Relaxed crystal structures

Zr3TaMoC5 (R3m), relaxed in r2SCAN:
{"group": "R3m", "cell": {"a": 3.238, "c": 39.658}, "sites": [["Mo", "3a", 0, 0, 0], ["Zr", "3a", 0, 0, 0.1989], ["Zr", "3a", 0, 0, 0.3976], ["Zr", "3a", 0, 0, 0.6016], ["Ta", "3a", 0, 0, 0.7985], ["C", "3a", 0, 0, 0.1002], ["C", "3a", 0, 0, 0.303], ["C", "3a", 0, 0, 0.4966], ["C", "3a", 0, 0, 0.6969], ["C", "3a", 0, 0, 0.9001]]}

Zr6Ta3Mo2C9 (C2/m), relaxed in r2SCAN:
{"group": "C2/m", "cell": {"a": 21.057, "b": 3.239, "c": 7.895, "beta": 105.38}, "sites": [["Ta", "2a", 0, 0, 0], ["Zr", "4i", 0.0929, 0, 0.7268], ["Mo", "4i", 0.1799, 0, 0.4614], ["Ta", "4i", 0.274, 0, 0.1753], ["Zr", "4i", 0.3612, 0, 0.9058], ["Zr", "4i", 0.4537, 0, 0.6377], ["C", "2c", 0, 0, 0.5], ["C", "4i", 0.0948, 0, 0.2342], ["C", "4i", 0.1867, 0, 0.9519], ["C", "4i", 0.3549, 0, 0.4166], ["C", "4i", 0.4543, 0, 0.1261]]}

Zr6Ta3Mo2C9 (R-3m), no spin, relaxed in r2SCAN:
{"group": "R-3m", "cell": {"a": 3.229, "c": 85.312}, "sites": [["Ta", "3a", 0, 0, 0], ["Ta", "6c", 0, 0, 0.3948], ["Mo", "6c", 0, 0, 0.2446], ["Zr", "6c", 0, 0, 0.3022], ["Zr", "6c", 0, 0, 0.4517], ["Zr", "6c", 0, 0, 0.1505], ["C", "6c", 0, 0, 0.3479], ["C", "6c", 0, 0, 0.048], ["C", "6c", 0, 0, 0.1014], ["C", "6c", 0, 0, 0.1991], ["C", "3b", 0, 0, 0.5]]}

Zr6Ta3Mo2C9 (I4/mmm), relaxed in r2SCAN:
{"group": "I4/mmm", "cell": {"a": 3.267, "c": 47.858}, "sites": [["Ta", "2a", 0, 0, 0], ["Zr", "4e", 0, 0, 0.4518], ["Zr", "4e", 0, 0, 0.0976], ["Zr", "4e", 0, 0, 0.3537], ["Ta", "4e", 0, 0, 0.1928], ["Mo", "4e", 0, 0, 0.2633], ["C", "2b", 0, 0, 0.5], ["C", "4e", 0, 0, 0.0464], ["C", "4e", 0, 0, 0.4033], ["C", "4e", 0, 0, 0.1473], ["C", "4e", 0, 0, 0.3063]]}

Zr6Ta3Mo2C9 (I4/mmm), no spin, relaxed in r2SCAN:
{"group": "I4/mmm", "cell": {"a": 3.275, "c": 47.508}, "sites": [["Ta", "2a", 0, 0, 0], ["Zr", "4e", 0, 0, 0.4518], ["Zr", "4e", 0, 0, 0.0976], ["Ta", "4e", 0, 0, 0.3542], ["Zr", "4e", 0, 0, 0.1929], ["Mo", "4e", 0, 0, 0.263], ["C", "2b", 0, 0, 0.5], ["C", "4e", 0, 0, 0.0469], ["C", "4e", 0, 0, 0.4016], ["C", "4e", 0, 0, 0.1456], ["C", "4e", 0, 0, 0.3077]]}

Zr6Ta3Mo2C9 (I4mm), no spin, relaxed in r2SCAN:
{"group": "I4mm", "cell": {"a": 3.274, "c": 47.756}, "sites": [["Mo", "2a", 0, 0, 0], ["Ta", "2a", 0, 0, 0.5431], ["Ta", "2a", 0, 0, 0.0882], ["Ta", "2a", 0, 0, 0.6353], ["Zr", "2a", 0, 0, 0.1831], ["Zr", "2a", 0, 0, 0.7327], ["Zr", "2a", 0, 0, 0.2821], ["Zr", "2a", 0, 0, 0.8314], ["Zr", "2a", 0, 0, 0.3805], ["Zr", "2a", 0, 0, 0.9291], ["Mo", "2a", 0, 0, 0.474], ["C", "2a", 0, 0, 0.0431], ["C", "2a", 0, 0, 0.5886], ["C", "2a", 0, 0, 0.1345], ["C", "2a", 0, 0, 0.6808], ["C", "2a", 0, 0, 0.2314], ["C", "2a", 0, 0, 0.7812], ["C", "2a", 0, 0, 0.3311], ["C", "2a", 0, 0, 0.8811], ["C", "2a", 0, 0, 0.4307]]}

Zr6Ta3Mo2C9 (I4/mmm), relaxed in r2SCAN:
{"group": "I4/mmm", "cell": {"a": 3.267, "c": 48.635}, "sites": [["Ta", "2a", 0, 0, 0], ["Zr", "4e", 0, 0, 0.454], ["Mo", "4e", 0, 0, 0.0893], ["Zr", "4e", 0, 0, 0.3677], ["Ta", "4e", 0, 0, 0.1784], ["Zr", "4e", 0, 0, 0.2743], ["C", "2b", 0, 0, 0.5], ["C", "4e", 0, 0, 0.0457], ["C", "4e", 0, 0, 0.1336], ["C", "4e", 0, 0, 0.3214], ["C", "4e", 0, 0, 0.2251]]}

Zr6Ta2Mo2C9 (R-3m), relaxed in r2SCAN:
{"group": "R-3m", "cell": {"a": 3.241, "c": 78.349}, "sites": [["Zr", "6c", 0, 0, 0.316], ["Zr", "6c", 0, 0, 0.419], ["Zr", "6c", 0, 0, 0.2131], ["Ta", "6c", 0, 0, 0.0514], ["Mo", "6c", 0, 0, 0.152], ["C", "3a", 0, 0, 0], ["C", "6c", 0, 0, 0.3689], ["C", "6c", 0, 0, 0.266], ["C", "6c", 0, 0, 0.1027], ["C", "6c", 0, 0, 0.4721]]}
